Relaxed structures from a DFT study of a vacancy of S beside a vacancy of S across the layer in free-standing monolayer 1T-PtS2

They can include metastable forms and reference structures, such as a clean host or a free molecule. Learned potentials proposed many of the starting structures, and made any amorphous part.

A slab (Pt25S48, charge +2), relaxed in r2SCAN+rVV10:
73
Lattice="17.6178 0 0 -8.8089 15.2574 0 0 0 18" pbc="T T F"
S 12.361 1.01 7.74
S 15.947 1.036 7.716
S 0.029 3.98 7.716
S -1.741 7.1 7.739
S 1.771 7.11 7.719
S 0.001 10.172 7.743
S 3.524 10.172 7.745
S 1.763 13.223 7.743
S 5.299 13.221 7.719
S 5.215 1.019 7.789
S 8.788 1.013 7.769
S 3.433 3.99 7.842
S 7.012 4.053 7.787
S 10.563 4.062 7.765
S 14.11 4.06 7.76
S 5.269 7.108 7.772
S 8.801 7.125 7.772
S 12.335 7.131 7.764
S -3.531 10.193 7.769
S 7.049 10.193 7.771
S 10.567 10.211 7.787
S -1.773 13.23 7.754
S -5.322 13.284 7.789
S 8.832 13.343 7.842
Pt -1.731 3.034 8.894
Pt 7.026 0.002 9.011
Pt 10.58 0.005 8.98
Pt 14.141 0.003 8.956
Pt 0.067 0.116 9.001
Pt 1.696 2.936 9
Pt 5.238 3.05 9.042
Pt 8.798 3.048 9.016
Pt 12.353 3.052 8.985
Pt -3.513 6.086 8.984
Pt 0.021 6.062 8.955
Pt 3.515 6.089 8.998
Pt 7.038 6.099 9.017
Pt 10.572 6.103 9.008
Pt -1.761 9.144 8.979
Pt 1.762 9.145 8.978
Pt -5.287 9.166 9.015
Pt 5.285 9.155 8.998
Pt 8.808 9.166 9.017
Pt -7.069 12.249 9.042
Pt -3.535 12.225 9.011
Pt -0.003 12.208 8.987
Pt 3.532 12.211 8.978
Pt 7.055 12.221 8.998
Pt 3.492 0.019 9.104
S 10.591 2.04 10.227
S 14.163 2.035 10.209
S -1.727 5.027 10.208
S 1.738 4.969 10.157
S 12.342 5.081 10.242
S -3.518 8.118 10.226
S 0.002 8.101 10.208
S 3.52 8.118 10.224
S -1.765 11.179 10.231
S 1.768 11.185 10.223
S 5.301 11.202 10.224
S -3.539 14.25 10.237
S 0.007 14.248 10.231
S 3.557 14.257 10.209
S 7.137 14.32 10.157
S 3.434 2.016 10.284
S 7.018 2.043 10.256
S 5.271 5.09 10.278
S 8.807 5.088 10.253
S 7.046 8.138 10.251
S 10.568 8.139 10.252
S -5.307 11.21 10.256
S 8.799 11.2 10.278
S -7.076 14.328 10.284

A slab (Pt25S48, charge +2, net moment 2 μB), relaxed in r2SCAN+rVV10:
73
Lattice="17.6178 0 0 -8.8089 15.2574 0 0 0 18" pbc="T T F"
S 15.938 1.034 7.729
S 0.027 3.989 7.729
S 1.76 7.101 7.733
S 5.301 13.235 7.733
S 5.219 1.02 7.764
S 8.79 1.01 7.766
S 12.36 1.009 7.751
S 3.458 3.987 7.791
S 7.02 4.053 7.773
S 10.572 4.057 7.765
S 14.126 4.05 7.777
S -1.741 7.1 7.751
S 5.257 7.106 7.774
S 8.799 7.126 7.768
S 12.343 7.125 7.765
S -3.526 10.192 7.766
S 0.003 10.17 7.754
S 3.522 10.173 7.751
S 7.046 10.204 7.774
S 10.571 10.203 7.773
S -1.768 13.227 7.751
S 1.765 13.221 7.754
S -5.321 13.279 7.764
S 8.846 13.321 7.79
Pt 3.481 0.025 9.048
Pt 7.022 0 9.004
Pt 10.578 0.005 8.99
Pt 14.136 0.007 8.981
Pt 0.048 0.084 9
Pt -1.721 3.027 8.951
Pt 1.714 2.968 9.001
Pt 5.243 3.046 9.018
Pt 8.801 3.048 9.009
Pt 12.356 3.052 8.994
Pt -3.512 6.082 8.994
Pt 0.015 6.063 8.981
Pt 3.5 6.063 8.999
Pt 7.035 6.098 9.008
Pt 10.572 6.103 9.002
Pt -1.762 9.146 8.989
Pt 1.762 9.141 8.99
Pt -5.286 9.164 9.009
Pt 5.285 9.155 8.999
Pt 8.808 9.168 9.009
Pt -7.063 12.246 9.018
Pt -3.536 12.228 9.004
Pt -0.002 12.207 8.996
Pt 3.535 12.212 8.99
Pt 7.07 12.247 9
S 7.019 2.043 10.247
S 10.588 2.043 10.232
S 14.159 2.032 10.234
S -1.727 5.031 10.235
S 1.724 4.989 10.209
S 8.805 5.089 10.244
S 12.338 5.083 10.248
S -3.522 8.118 10.232
S -0.001 8.107 10.225
S 3.524 8.106 10.225
S 7.048 8.137 10.247
S 10.566 8.14 10.244
S -5.307 11.209 10.247
S -1.773 11.184 10.234
S 1.771 11.184 10.23
S 5.313 11.204 10.225
S -3.556 14.259 10.222
S -0.002 14.252 10.234
S 3.549 14.257 10.225
S 7.112 14.322 10.209
S 3.442 2.018 10.271
S 5.269 5.075 10.266
S 8.81 11.209 10.266
S -7.074 14.32 10.271

A slab (Pt25S48, charge +2, net moment 4 μB), relaxed in r2SCAN+rVV10:
73
Lattice="17.6178 0 0 -8.8089 15.2574 0 0 0 18" pbc="T T F"
S 12.349 1.004 7.747
S 3.529 4.047 7.736
S -1.742 7.109 7.748
S 1.76 7.11 7.744
S 5.29 13.227 7.745
S 8.826 13.234 7.74
S 5.226 1.021 7.774
S 8.791 1.007 7.766
S 15.923 0.999 7.776
S 0.054 4.003 7.79
S 7.043 4.057 7.759
S 10.579 4.055 7.76
S 14.124 4.051 7.77
S 5.265 7.108 7.762
S 8.808 7.123 7.754
S 12.35 7.123 7.758
S -3.523 10.193 7.767
S 0 10.175 7.763
S 3.518 10.173 7.771
S 7.047 10.196 7.763
S 10.579 10.186 7.761
S -1.773 13.229 7.761
S 1.756 13.219 7.763
S -5.317 13.28 7.776
Pt -1.722 3.022 8.925
Pt 7.024 0.005 9.012
Pt 10.573 0.002 9.001
Pt 0.015 0.056 9.01
Pt 1.746 2.997 8.996
Pt 8.806 3.049 9.001
Pt 12.355 3.047 8.991
Pt 5.271 3.062 9.006
Pt -3.509 6.085 8.992
Pt 0.015 6.088 8.994
Pt 3.505 6.068 9
Pt 7.042 6.099 8.999
Pt 10.578 6.1 8.992
Pt -1.764 9.149 9
Pt 1.759 9.145 9.001
Pt -5.284 9.16 9.003
Pt 5.285 9.154 9
Pt 8.811 9.164 9
Pt -3.54 12.225 9.012
Pt -0.008 12.209 9.01
Pt 3.528 12.21 9.002
Pt 7.065 12.24 9.001
Pt 10.554 12.22 9.009
Pt 5.299 15.247 8.996
Pt 3.482 0.031 9.079
S 10.588 2.045 10.236
S 14.153 2.03 10.23
S 3.457 2.053 10.229
S -1.731 5.031 10.227
S 8.813 5.09 10.239
S 12.342 5.08 10.243
S -3.525 8.116 10.236
S -0.009 8.123 10.241
S 3.523 8.112 10.238
S 7.051 8.136 10.23
S 10.57 8.134 10.239
S -1.779 11.187 10.245
S 1.762 11.186 10.248
S 5.305 11.2 10.239
S -7.101 14.305 10.212
S -3.553 14.258 10.234
S -0.008 14.254 10.243
S 3.527 14.251 10.243
S 7.03 2.048 10.256
S 1.744 5.071 10.26
S 5.28 5.082 10.256
S -5.306 11.2 10.255
S 8.809 11.199 10.258
S 7.043 14.262 10.264

A slab (Pt25S48), relaxed in r2SCAN+rVV10:
73
Lattice="17.6178 0 0 -8.8089 15.2574 0 0 0 18" pbc="T T F"
S 12.364 1.026 7.738
S 15.966 1.044 7.711
S 0.031 3.959 7.71
S -1.754 7.088 7.738
S 1.769 7.08 7.715
S -0.002 10.162 7.716
S 3.537 10.164 7.726
S -1.782 13.235 7.733
S 1.769 13.229 7.716
S 5.324 13.237 7.717
S 5.208 1.028 7.778
S 8.79 1.028 7.761
S 3.436 3.967 7.81
S 7.013 4.056 7.809
S 10.563 4.07 7.795
S 14.113 4.058 7.771
S 5.271 7.096 7.787
S 8.799 7.126 7.814
S 12.328 7.127 7.795
S -3.543 10.183 7.762
S 7.061 10.197 7.788
S 10.564 10.207 7.811
S -5.334 13.284 7.779
S 8.853 13.349 7.811
Pt 14.164 0.018 8.947
Pt -1.697 3.013 8.925
Pt 0.019 6.033 8.946
Pt 7.015 0.005 8.992
Pt 10.584 0.006 8.967
Pt 0.115 0.198 9.001
Pt 1.648 2.853 9
Pt 8.795 3.046 9.032
Pt 12.364 3.046 9.007
Pt 3.49 6.044 8.999
Pt -3.503 6.078 9.007
Pt 7.028 6.094 9.048
Pt 10.571 6.103 9.045
Pt -1.76 9.14 8.967
Pt 1.764 9.134 8.952
Pt -5.287 9.169 9.033
Pt 5.285 9.155 9
Pt 8.807 9.176 9.048
Pt -3.544 12.231 8.992
Pt -0.001 12.207 8.954
Pt 3.543 12.215 8.952
Pt 7.081 12.265 9.001
Pt 3.458 0.038 9.074
Pt 5.215 3.033 9.052
Pt -7.066 12.276 9.054
S 10.59 2.024 10.238
S 14.171 2.023 10.221
S -1.714 5.025 10.221
S 1.718 4.96 10.188
S -3.504 8.126 10.238
S 0.006 8.102 10.189
S 3.509 8.113 10.212
S -1.757 11.182 10.205
S 1.771 11.183 10.186
S 5.299 11.213 10.213
S 0.008 14.24 10.205
S -3.542 14.251 10.229
S 3.557 14.253 10.19
S 7.135 14.342 10.19
S 3.414 2.007 10.289
S 7.015 2.026 10.261
S 5.246 5.072 10.283
S 8.801 5.08 10.284
S 12.352 5.074 10.266
S 7.033 8.145 10.274
S 10.572 8.147 10.284
S -5.294 11.221 10.262
S 8.802 11.23 10.284
S -7.078 14.349 10.29

A slab (Pt25S48, net moment 2 μB), relaxed in r2SCAN+rVV10:
73
Lattice="17.6178 0 0 -8.8089 15.2574 0 0 0 18" pbc="T T F"
S 12.358 1.024 7.747
S -1.754 7.095 7.746
S 1.765 7.097 7.732
S -0.003 10.167 7.729
S 3.532 10.167 7.739
S -1.778 13.232 7.735
S 1.764 13.228 7.729
S 5.307 13.232 7.732
S 5.22 1.028 7.77
S 8.791 1.025 7.761
S 15.949 1.025 7.759
S 0.039 3.984 7.758
S 3.493 4.029 7.776
S 7.033 4.062 7.789
S 10.569 4.067 7.784
S 14.112 4.058 7.781
S 5.278 7.102 7.772
S 8.807 7.121 7.792
S 12.333 7.122 7.784
S -3.54 10.183 7.761
S 7.059 10.187 7.772
S 10.57 10.188 7.789
S -5.327 13.275 7.77
S 8.829 13.269 7.776
Pt -1.716 3.025 8.932
Pt 7.019 0.005 8.992
Pt 10.578 0.005 8.977
Pt 14.137 0.006 8.975
Pt 0.073 0.124 9.01
Pt 1.692 2.926 9.005
Pt 5.243 3.045 9.027
Pt 8.801 3.047 9.024
Pt 12.36 3.047 9.009
Pt -3.506 6.081 9.009
Pt 0.016 6.062 8.975
Pt 3.504 6.069 9
Pt 7.037 6.097 9.029
Pt 10.574 6.101 9.032
Pt -1.762 9.146 8.977
Pt 1.762 9.143 8.971
Pt -5.285 9.164 9.024
Pt 5.285 9.155 8.999
Pt 8.809 9.166 9.029
Pt -7.063 12.246 9.028
Pt -3.541 12.228 8.992
Pt -0.004 12.208 8.968
Pt 3.534 12.212 8.97
Pt 7.067 12.24 9
Pt 3.475 0.028 9.073
S 3.434 2.027 10.248
S 10.588 2.027 10.24
S 14.157 2.024 10.234
S -1.721 5.036 10.233
S 1.743 5.038 10.224
S -3.508 8.126 10.24
S 0.001 8.121 10.211
S 3.512 8.122 10.227
S -1.762 11.186 10.216
S 1.764 11.188 10.207
S 5.293 11.207 10.227
S -3.54 14.25 10.223
S 0.002 14.242 10.216
S 3.538 14.247 10.211
S 7.08 14.28 10.224
S 7.022 2.028 10.255
S 5.264 5.079 10.268
S 8.806 5.082 10.271
S 12.347 5.078 10.267
S 7.038 8.143 10.26
S 10.573 8.142 10.271
S -5.292 11.214 10.255
S 8.805 11.211 10.268
S -7.084 14.322 10.25

A slab (Pt25S48, charge +1, net moment 1 μB), relaxed in r2SCAN+rVV10:
73
Lattice="17.6178 0 0 -8.8089 15.2574 0 0 0 18" pbc="T T F"
S 12.362 1.018 7.736
S 15.957 1.041 7.712
S 0.031 3.97 7.713
S -1.747 7.094 7.737
S 1.769 7.094 7.716
S -0.001 10.167 7.726
S 3.53 10.168 7.732
S -1.778 13.233 7.742
S 1.765 13.227 7.726
S 5.313 13.23 7.716
S 5.211 1.025 7.783
S 8.788 1.021 7.763
S 3.43 3.977 7.828
S 7.011 4.056 7.799
S 10.562 4.067 7.778
S 14.112 4.059 7.764
S 5.27 7.102 7.779
S 8.799 7.126 7.793
S 12.331 7.129 7.779
S -3.537 10.188 7.764
S 7.056 10.196 7.779
S 10.565 10.21 7.798
S -5.327 13.284 7.782
S 8.842 13.347 7.825
Pt 14.153 0.012 8.949
Pt -1.718 3.026 8.907
Pt 7.02 0.004 9
Pt 10.582 0.006 8.971
Pt 0.093 0.161 9.001
Pt 1.672 2.89 9.001
Pt 5.226 3.042 9.047
Pt 8.796 3.048 9.022
Pt 12.357 3.05 8.993
Pt 0.02 6.047 8.951
Pt -3.509 6.083 8.994
Pt 3.502 6.067 8.998
Pt 7.032 6.097 9.033
Pt 10.571 6.103 9.026
Pt -1.76 9.142 8.972
Pt 1.763 9.139 8.962
Pt -5.288 9.168 9.022
Pt 5.285 9.156 8.997
Pt 8.807 9.171 9.033
Pt -3.54 12.228 9
Pt -0.002 12.207 8.967
Pt 3.537 12.214 8.961
Pt 7.069 12.244 8.998
Pt -7.068 12.263 9.046
Pt 3.476 0.028 9.091
S 10.59 2.033 10.23
S 14.165 2.029 10.212
S -1.722 5.027 10.214
S 1.728 4.964 10.173
S -3.512 8.122 10.23
S 0.005 8.101 10.197
S 3.514 8.116 10.215
S -1.761 11.182 10.215
S 1.77 11.185 10.201
S 5.3 11.209 10.215
S 0.007 14.244 10.215
S -3.542 14.251 10.231
S 3.558 14.255 10.195
S 7.138 14.334 10.171
S 3.425 2.011 10.288
S 7.017 2.035 10.258
S 5.258 5.081 10.28
S 8.804 5.084 10.268
S 12.346 5.078 10.252
S 7.039 8.143 10.262
S 10.571 8.143 10.268
S -5.3 11.215 10.258
S 8.8 11.215 10.28
S -7.077 14.338 10.287

A slab (Pt25S48, charge +1, net moment 3 μB), relaxed in r2SCAN+rVV10:
73
Lattice="17.6178 0 0 -8.8089 15.2574 0 0 0 18" pbc="T T F"
S 5.229 1.025 7.75
S 3.508 4.031 7.746
S 1.756 7.101 7.745
S -1.768 13.227 7.742
S 5.299 13.238 7.744
S -5.32 13.269 7.749
S 8.834 13.254 7.743
S 8.792 1.014 7.762
S 12.355 1.015 7.756
S 15.929 1.023 7.766
S 0.031 4.002 7.765
S 14.13 4.048 7.794
S 7.037 4.06 7.767
S 10.577 4.059 7.77
S -1.748 7.101 7.757
S 5.264 7.104 7.768
S 8.804 7.123 7.768
S 12.344 7.119 7.77
S -3.529 10.188 7.762
S 0.001 10.17 7.752
S 3.525 10.171 7.753
S 7.05 10.198 7.767
S 10.574 10.185 7.766
S 1.764 13.223 7.752
Pt 3.485 0.023 9.033
Pt 7.022 0.001 8.995
Pt 10.575 0.004 8.991
Pt 14.124 0.004 8.997
Pt 0.036 0.065 9.003
Pt -1.724 3.029 8.967
Pt 1.725 2.987 8.999
Pt 5.255 3.048 9.002
Pt 8.804 3.048 9.009
Pt 12.358 3.051 9.005
Pt -3.51 6.082 9.006
Pt 0.012 6.075 8.998
Pt 3.499 6.061 9
Pt 7.037 6.098 9.008
Pt 10.573 6.102 9.008
Pt -1.763 9.148 8.991
Pt 1.762 9.144 8.991
Pt -5.284 9.161 9.009
Pt 5.285 9.155 8.999
Pt 8.809 9.166 9.006
Pt -7.059 12.234 9.001
Pt -3.537 12.227 8.994
Pt -0.003 12.208 8.991
Pt 3.533 12.211 8.991
Pt 7.072 12.248 8.998
S 3.451 2.029 10.235
S 7.024 2.037 10.244
S 10.587 2.038 10.237
S 8.806 5.087 10.247
S -3.519 8.122 10.238
S -0.003 8.124 10.233
S 3.521 8.111 10.231
S 7.046 8.139 10.245
S 10.569 8.14 10.247
S -5.3 11.208 10.243
S -1.773 11.19 10.23
S 1.766 11.186 10.231
S 5.307 11.205 10.23
S -0.006 14.25 10.23
S 3.534 14.249 10.232
S -7.079 14.305 10.235
S -3.559 14.261 10.207
S 14.15 2.027 10.251
S -1.727 5.041 10.251
S 1.737 5.053 10.253
S 5.272 5.072 10.255
S 12.338 5.082 10.258
S 8.814 11.208 10.253
S 7.065 14.279 10.251

A slab (Pt25S48, charge +2), relaxed in HSE06:
73
Lattice="17.6268 0 0 -8.8134 15.2653 0 0 0 18" pbc="T T F"
S 15.945 1.04 7.746
S 0.021 3.99 7.746
S 1.771 7.118 7.745
S 5.297 13.225 7.745
S 5.232 1.015 7.811
S 8.796 1.009 7.791
S 12.361 1.008 7.763
S 7.016 4.054 7.804
S 10.568 4.064 7.78
S 14.116 4.062 7.777
S -1.743 7.109 7.763
S 5.271 7.115 7.791
S 8.805 7.129 7.785
S 12.341 7.135 7.78
S -3.527 10.197 7.791
S 0.003 10.177 7.772
S 3.524 10.178 7.77
S 7.05 10.196 7.791
S 10.573 10.215 7.804
S -1.768 13.233 7.782
S 1.764 13.227 7.772
S -5.314 13.28 7.811
S 3.435 3.997 7.865
S 8.832 13.345 7.865
Pt -1.749 3.045 8.902
Pt 7.038 0 9.016
Pt 10.585 0.004 8.987
Pt 14.138 0.004 8.959
Pt 0.057 0.098 9.001
Pt 1.707 2.955 9.001
Pt 5.252 3.049 9.041
Pt 8.805 3.049 9.012
Pt 12.351 3.054 8.983
Pt -3.52 6.095 8.984
Pt 0.015 6.072 8.959
Pt 3.521 6.098 9
Pt 7.044 6.103 9.012
Pt 10.575 6.107 9.002
Pt -1.761 9.149 8.987
Pt -5.289 9.169 9.012
Pt 1.764 9.151 8.987
Pt 5.288 9.159 8.999
Pt 8.812 9.167 9.012
Pt -7.066 12.246 9.041
Pt -3.531 12.223 9.016
Pt 0.001 12.212 8.997
Pt 3.533 12.215 8.987
Pt 7.055 12.22 9
Pt 3.511 0.008 9.099
S 1.745 4.973 10.135
S 7.142 14.321 10.135
S 7.029 2.045 10.237
S 10.594 2.044 10.208
S 14.157 2.038 10.189
S -1.737 5.039 10.189
S 8.812 5.091 10.227
S 12.344 5.086 10.217
S -3.524 8.122 10.208
S 0.003 8.103 10.195
S 3.526 8.122 10.208
S 7.052 8.141 10.229
S 10.573 8.141 10.227
S -5.307 11.209 10.237
S -1.764 11.184 10.219
S 1.771 11.19 10.214
S 5.305 11.203 10.208
S -3.539 14.256 10.223
S 0.009 14.254 10.219
S 3.56 14.264 10.196
S 3.446 2.013 10.255
S 5.279 5.093 10.254
S 8.805 11.2 10.255
S -7.071 14.327 10.255

A slab (Pt25S48, charge +2, net moment 2 μB), relaxed in HSE06:
73
Lattice="17.6268 0 0 -8.8134 15.2653 0 0 0 18" pbc="T T F"
S 5.229 1.017 7.79
S 8.796 1.007 7.787
S 12.361 1.007 7.772
S 15.934 1.025 7.752
S 0.029 4.006 7.753
S 3.47 4 7.806
S 7.028 4.056 7.788
S 10.578 4.059 7.78
S 14.137 4.05 7.794
S -1.743 7.109 7.772
S 1.761 7.112 7.758
S 5.261 7.112 7.791
S 8.805 7.129 7.78
S 12.35 7.128 7.78
S -3.525 10.197 7.788
S 0.004 10.177 7.78
S 3.522 10.179 7.775
S 7.047 10.206 7.791
S 10.578 10.205 7.789
S -1.766 13.232 7.777
S 1.765 13.226 7.78
S 5.297 13.237 7.758
S -5.317 13.282 7.79
S 8.847 13.314 7.806
Pt 0.027 0.047 9
Pt 3.49 0.021 9.045
Pt 7.033 0 9.007
Pt 10.582 0.004 8.993
Pt 14.132 0.005 8.983
Pt -1.728 3.032 8.954
Pt 1.737 3.006 9.001
Pt 5.258 3.048 9.017
Pt 8.808 3.049 9.005
Pt 12.357 3.053 8.992
Pt -3.517 6.09 8.992
Pt 0.011 6.077 8.983
Pt 3.509 6.077 9
Pt 7.042 6.102 9.003
Pt 10.577 6.106 8.997
Pt 1.764 9.15 8.995
Pt -5.288 9.166 9.006
Pt -1.763 9.152 8.994
Pt 5.288 9.159 8.999
Pt 8.813 9.169 9.004
Pt -7.062 12.241 9.017
Pt -3.534 12.228 9.008
Pt 0 12.212 9.002
Pt 3.534 12.216 8.995
Pt 7.067 12.241 9
S 3.457 2.028 10.248
S 7.029 2.046 10.227
S 10.593 2.046 10.212
S 14.16 2.036 10.209
S -1.734 5.037 10.21
S 1.73 5.005 10.194
S 5.279 5.082 10.241
S 8.811 5.092 10.219
S 12.342 5.086 10.222
S -3.526 8.121 10.212
S -0.001 8.114 10.211
S 3.529 8.112 10.208
S 7.054 8.14 10.224
S 10.572 8.142 10.219
S -5.308 11.209 10.228
S -1.774 11.19 10.219
S 1.771 11.189 10.219
S 5.315 11.206 10.208
S 8.815 11.206 10.242
S -7.079 14.312 10.247
S -3.56 14.268 10.206
S -0.002 14.259 10.219
S 3.548 14.262 10.211
S 7.107 14.319 10.193

A slab (Pt25S48, charge +1, net moment 3 μB), relaxed in HSE06:
73
Lattice="17.6268 0 0 -8.8134 15.2653 0 0 0 18" pbc="T T F"
S 5.239 1.021 7.774
S 8.797 1.013 7.783
S 12.356 1.015 7.777
S 15.923 1.017 7.79
S 0.029 4.02 7.79
S 3.522 4.042 7.759
S 14.141 4.048 7.814
S 7.045 4.064 7.785
S 10.583 4.063 7.787
S -1.752 7.11 7.777
S 1.757 7.109 7.769
S 5.27 7.111 7.788
S 8.81 7.126 7.786
S 12.349 7.122 7.788
S -3.529 10.193 7.783
S 0.001 10.176 7.774
S 3.527 10.176 7.774
S 7.053 10.199 7.788
S 10.579 10.186 7.785
S -1.766 13.232 7.763
S 1.764 13.229 7.774
S 5.298 13.242 7.77
S 8.836 13.247 7.76
S -5.316 13.271 7.774
Pt 0.022 0.037 9.002
Pt 3.499 0.015 9.033
Pt 7.032 0 8.996
Pt 10.579 0.003 8.993
Pt 14.122 0.003 9.001
Pt -1.737 3.038 8.969
Pt 1.741 3.015 9.001
Pt 8.81 3.05 9.008
Pt 5.268 3.051 9
Pt 12.357 3.053 9.005
Pt -3.516 6.091 9.005
Pt 0.008 6.087 9.001
Pt 3.506 6.073 9
Pt 7.044 6.102 9.007
Pt 10.577 6.105 9.007
Pt -5.287 9.164 9.008
Pt -1.764 9.155 8.993
Pt 1.763 9.151 8.993
Pt 5.288 9.159 9
Pt 8.813 9.167 9.007
Pt -7.059 12.231 9.001
Pt -3.535 12.228 8.996
Pt -0.001 12.213 8.993
Pt 3.533 12.216 8.994
Pt 7.07 12.246 9.001
S 3.467 2.036 10.212
S 7.034 2.038 10.224
S 10.592 2.04 10.218
S 14.15 2.032 10.228
S -1.735 5.048 10.228
S 1.74 5.07 10.24
S 5.278 5.077 10.231
S 8.812 5.089 10.227
S 12.342 5.087 10.237
S -3.521 8.125 10.218
S -0.003 8.132 10.216
S 3.523 8.119 10.213
S 7.05 8.142 10.226
S 10.575 8.142 10.227
S -5.298 11.208 10.224
S -1.773 11.196 10.213
S 1.766 11.192 10.214
S 5.306 11.208 10.213
S 8.819 11.209 10.232
S -7.08 14.298 10.212
S -3.564 14.27 10.187
S -0.007 14.255 10.213
S 3.532 14.255 10.216
S 7.055 14.277 10.241

A slab (Pt25S48, charge +1, net moment 1 μB), relaxed in HSE06:
73
Lattice="17.6268 0 0 -8.8134 15.2653 0 0 0 18" pbc="T T F"
S 15.954 1.039 7.735
S 0.025 3.981 7.734
S 1.772 7.103 7.74
S 5.311 13.233 7.74
S 5.222 1.024 7.805
S 8.794 1.019 7.787
S 12.365 1.017 7.76
S 3.437 3.987 7.849
S 7.016 4.057 7.818
S 10.57 4.067 7.798
S 14.122 4.059 7.784
S -1.749 7.101 7.76
S 5.274 7.108 7.799
S 8.806 7.128 7.81
S 12.339 7.13 7.798
S -3.536 10.193 7.786
S 0 10.173 7.753
S 3.531 10.174 7.758
S 7.058 10.198 7.799
S 10.572 10.213 7.817
S -1.777 13.238 7.767
S 1.766 13.232 7.754
S -5.326 13.284 7.805
S 8.842 13.346 7.846
Pt -1.722 3.029 8.914
Pt 7.027 0.004 9.003
Pt 10.586 0.005 8.977
Pt 14.152 0.01 8.953
Pt 0.077 0.134 9
Pt 1.686 2.92 9
Pt 5.237 3.043 9.047
Pt 8.803 3.049 9.022
Pt 12.362 3.05 8.996
Pt -3.511 6.088 8.996
Pt 0.017 6.057 8.952
Pt 3.509 6.078 9
Pt 7.039 6.101 9.03
Pt 10.577 6.105 9.024
Pt -1.761 9.148 8.977
Pt 1.764 9.146 8.969
Pt -5.289 9.17 9.022
Pt 5.288 9.16 9
Pt 8.813 9.173 9.03
Pt -3.54 12.231 9.003
Pt -0.001 12.213 8.974
Pt 3.537 12.218 8.969
Pt 7.068 12.242 9
Pt -7.067 12.261 9.047
Pt 3.484 0.023 9.086
S 7.024 2.036 10.239
S 10.595 2.035 10.212
S 14.167 2.029 10.194
S -1.724 5.034 10.194
S 1.735 4.971 10.151
S 8.81 5.087 10.246
S 12.353 5.08 10.232
S -3.515 8.125 10.212
S 0.005 8.105 10.181
S 3.519 8.121 10.2
S 7.045 8.145 10.241
S 10.576 8.146 10.245
S -5.301 11.217 10.239
S -1.763 11.188 10.201
S 1.77 11.19 10.188
S 5.303 11.211 10.2
S -3.546 14.259 10.215
S 0.006 14.251 10.201
S 3.559 14.262 10.182
S 7.137 14.331 10.153
S 3.436 2.012 10.266
S 5.266 5.086 10.259
S 8.805 11.215 10.259
S -7.076 14.336 10.265

A slab (Pt25S48, net moment 2 μB), relaxed in HSE06:
73
Lattice="17.6268 0 0 -8.8134 15.2653 0 0 0 18" pbc="T T F"
S -0.003 10.173 7.747
S 1.765 13.235 7.746
S 5.23 1.028 7.792
S 8.795 1.026 7.781
S 12.359 1.026 7.764
S 15.946 1.025 7.779
S 0.035 3.996 7.78
S 3.504 4.038 7.795
S 7.038 4.065 7.812
S 10.575 4.071 7.805
S 14.123 4.058 7.801
S -1.759 7.102 7.765
S 1.768 7.103 7.752
S 5.285 7.108 7.793
S 8.813 7.124 7.814
S 12.339 7.125 7.805
S -3.541 10.188 7.781
S 3.535 10.171 7.757
S 7.063 10.187 7.793
S 10.575 10.192 7.812
S -1.778 13.239 7.753
S 5.308 13.235 7.752
S -5.326 13.275 7.792
S 8.831 13.263 7.794
Pt -1.726 3.032 8.931
Pt 7.027 0.004 8.992
Pt 10.582 0.004 8.976
Pt 14.138 0.005 8.973
Pt 0.063 0.106 9.005
Pt 1.703 2.945 9.005
Pt 5.252 3.048 9.029
Pt 8.807 3.049 9.024
Pt 12.362 3.049 9.009
Pt -3.51 6.088 9.009
Pt 0.014 6.072 8.974
Pt 3.51 6.079 9
Pt 7.043 6.101 9.031
Pt 10.579 6.104 9.034
Pt 1.763 9.15 8.969
Pt -5.288 9.167 9.025
Pt -1.763 9.151 8.976
Pt 5.288 9.159 9
Pt 8.814 9.169 9.031
Pt -7.064 12.246 9.03
Pt -3.541 12.231 8.992
Pt -0.003 12.214 8.966
Pt 3.534 12.217 8.969
Pt 7.067 12.239 9
Pt 3.487 0.022 9.074
S 3.447 2.028 10.227
S 7.031 2.028 10.237
S 10.594 2.027 10.22
S 14.158 2.025 10.211
S -1.725 5.044 10.211
S 1.747 5.053 10.207
S 5.269 5.084 10.249
S 12.353 5.08 10.248
S -3.509 8.13 10.22
S 0.001 8.127 10.189
S 3.514 8.131 10.207
S 7.042 8.147 10.243
S -5.291 11.215 10.237
S -1.762 11.193 10.195
S 1.763 11.194 10.185
S 5.291 11.21 10.207
S 8.808 11.214 10.249
S 0.001 14.248 10.195
S -7.084 14.32 10.227
S -3.545 14.259 10.203
S 3.538 14.253 10.189
S 7.074 14.28 10.206
S 8.812 5.084 10.253
S 10.579 8.145 10.254
